Relaxed crystal structures

RbLiCrO4 (P63), relaxed in PBE:
{"group": "P6_3", "cell": {"a": 5.482, "c": 9.301}, "sites": [["Rb", "2a", 0, 0, 0], ["Li", "2b", "1/3", "2/3", 0.182], ["Cr", "2b", "1/3", "2/3", 0.794], ["O", "2b", "1/3", "2/3", 0.9721], ["O", "6c", 0.0375, 0.392, 0.737]]}

RbMnO4 (I41/a), relaxed in PBE:
{"group": "I4_1/a", "origin": 2, "cell": {"a": 5.633, "c": 14.231}, "sites": [["Rb", "4b", 0, 0.25, 0.625], ["Mn", "4a", 0, 0.25, 0.125], ["O", "16f", 0.0518, 0.0213, 0.19]]}

RbSbTeO6 (Imma), relaxed in PBE:
{"group": "Imma", "cell": {"a": 7.331, "b": 7.257, "c": 10.333}, "sites": [["Rb", "4e", 0, 0.25, 0.6279], ["Sb", "4a", 0, 0, 0], ["Te", "4c", 0.25, 0.25, 0.25], ["O", "4e", 0, 0.25, 0.9238], ["O", "4e", 0, 0.25, 0.3214], ["O", "16j", 0.2022, 0.0545, 0.1269]]}

Na2PtO2 (Immm), relaxed in PBE:
{"group": "Immm", "cell": {"a": 7.799, "b": 5.673, "c": 3.115}, "sites": [["Na", "4f", 0.1735, 0.5, 0], ["Pt", "2a", 0, 0, 0], ["O", "4h", 0, 0.2379, 0.5]]}
